Relaxed point defects in Al2C (P63/mmc)

Each is one defect in a periodic cell, named by the atoms that it adds and removes. Nearby atoms may have rearranged, and its site needn't be the most stable one. Unless it was free, the lattice is the bulk crystal's, which may come from another functional.

One C vacancy (Al112C55, charge +2), relaxed in r2SCAN:
167
Lattice="10.9258 8.1103 0 0 10.8138 -9.329 0 10.8138 9.329" pbc="T T T"
Al 3.127 12.617 -8.288
Al 4.683 15.317 -8.305
Al 9.284 17.981 -8.249
Al 0 7.206 -5.674
Al 3.125 12.617 -5.669
Al 6.242 12.617 -5.682
Al 1.56 15.315 -5.678
Al 4.684 15.318 -5.683
Al 7.804 15.32 -5.68
Al 6.246 18.023 -5.678
Al 7.801 20.727 -5.675
Al 1.563 9.91 -5.64
Al 0 12.619 -5.64
Al 9.361 18.022 -5.641
C 0 5.407 -4.664
C 1.561 8.11 -4.655
C 0 10.814 -4.666
C 3.123 10.814 -4.654
C 6.243 10.814 -4.663
C 1.561 13.517 -4.653
C 4.683 13.517 -4.66
C 7.805 13.517 -4.664
C 3.121 16.22 -4.665
C 6.245 16.22 -4.665
C 9.366 16.221 -4.658
C 4.684 18.924 -4.664
C 7.805 18.925 -4.656
C 9.365 21.627 -4.655
Al 1.564 6.304 -3.639
Al 0.002 9.002 -3.626
Al 3.133 9.005 -3.631
Al 6.247 9.01 -3.65
Al 1.572 11.719 -3.625
Al 4.69 11.716 -3.635
Al 7.807 11.714 -3.648
Al 0.001 14.43 -3.63
Al 3.128 14.424 -3.637
Al 6.247 14.418 -3.64
Al 9.365 14.415 -3.64
Al 1.562 17.125 -3.649
Al 4.686 17.121 -3.644
Al 7.798 17.116 -3.631
Al 6.239 19.828 -3.639
Al 9.358 19.831 -3.626
Al 7.8 22.534 -3.641
Al 9.275 9.067 -1.095
Al 0.003 19.73 -1.087
Al 3.132 3.602 -1.029
Al 1.561 6.307 -1.027
Al 4.682 6.304 -1.027
Al 0 9.013 -1.02
Al 3.125 9.013 -1.019
Al 6.232 9.024 -1.031
Al 1.56 11.716 -1.016
Al 4.679 11.719 -1.019
Al 7.786 11.719 -1.03
Al 10.924 11.719 -1.042
Al 3.118 14.422 -1.022
Al 6.24 14.416 -1.025
Al 9.363 14.418 -1.027
Al 1.553 17.111 -1.027
Al 4.685 17.119 -1.028
Al 7.803 17.119 -1.022
Al 3.125 19.821 -1.038
Al 6.242 19.825 -1.027
Al 9.363 19.825 -1.019
Al 4.688 22.539 -1.026
Al 7.803 22.534 -1.023
Al 10.923 22.531 -1.016
Al 9.372 25.223 -1.027
C 1.542 2.67 0
C 0.001 5.399 -0.008
C 3.116 5.392 -0.001
C 6.248 5.41 -0.004
C 1.567 8.107 -0.001
C 4.696 8.105 0.001
C 7.839 8.113 -0.007
C 0 10.814 0
C 3.125 10.814 0.003
C 6.247 10.812 0.006
C 9.381 10.784 -0.005
C 1.559 13.521 0.002
C 4.681 13.522 0.001
C 7.811 13.503 0.001
C 0 16.229 0.007
C 3.115 16.235 -0.001
C 6.245 16.216 -0.001
C 9.367 16.217 -0.002
C 4.679 18.926 -0.006
C 7.801 18.924 -0.003
C 1.545 18.954 0.004
C 3.087 21.625 0.006
C 6.23 21.633 -0.002
C 9.359 21.631 0.001
C 4.678 24.328 0.003
C 7.81 24.346 0
C 9.384 27.068 -0.001
Al 1.554 4.515 1.027
Al 0.003 7.207 1.016
Al 3.123 7.204 1.023
Al 6.239 7.199 1.026
Al 1.563 9.913 1.019
Al 4.684 9.913 1.027
Al 7.801 9.917 1.038
Al 0 12.615 1.02
Al 3.123 12.619 1.022
Al 6.241 12.619 1.028
Al 9.373 12.627 1.027
Al 1.563 15.32 1.027
Al 4.686 15.322 1.025
Al 7.808 15.316 1.021
Al 0.002 18.019 1.041
Al 3.14 18.02 1.03
Al 6.248 18.02 1.019
Al 9.366 18.022 1.016
Al 4.694 20.714 1.031
Al 7.801 20.725 1.019
Al 6.244 23.434 1.027
Al 9.365 23.431 1.026
Al 7.794 26.136 1.028
Al 10.923 10.008 1.087
Al 1.651 20.671 1.094
Al -0.001 7.198 3.63
Al 3.126 7.204 3.641
Al 1.568 9.907 3.626
Al 4.687 9.91 3.64
Al 3.128 12.622 3.631
Al 6.24 12.617 3.644
Al 9.364 12.613 3.649
Al 1.561 15.323 3.641
Al 4.68 15.32 3.641
Al 7.798 15.314 3.638
Al 3.119 18.024 3.648
Al 6.236 18.022 3.635
Al 9.354 18.019 3.625
Al 7.793 20.733 3.632
Al 10.924 20.737 3.627
Al 9.362 23.434 3.64
Al 4.679 20.728 3.65
C 0 5.407 4.665
C 1.561 8.111 4.655
C 0 10.814 4.666
C 3.121 10.813 4.656
C 6.242 10.814 4.665
C 1.56 13.517 4.659
C 4.681 13.518 4.666
C 7.805 13.518 4.665
C 3.121 16.221 4.664
C 6.243 16.221 4.661
C 9.365 16.221 4.654
C 4.683 18.924 4.663
C 7.804 18.924 4.655
C 9.365 21.628 4.656
Al 0 9.008 5.64
Al 1.565 11.716 5.641
Al 9.363 19.828 5.641
Al 3.125 9.011 5.676
Al 4.68 11.715 5.679
Al 0 14.422 5.675
Al 3.122 14.418 5.681
Al 6.242 14.42 5.683
Al 9.366 14.423 5.679
Al 4.685 17.121 5.683
Al 7.801 17.121 5.67
Al 1.642 11.757 8.249
Al 6.243 14.421 8.305
Al 7.799 17.121 8.287
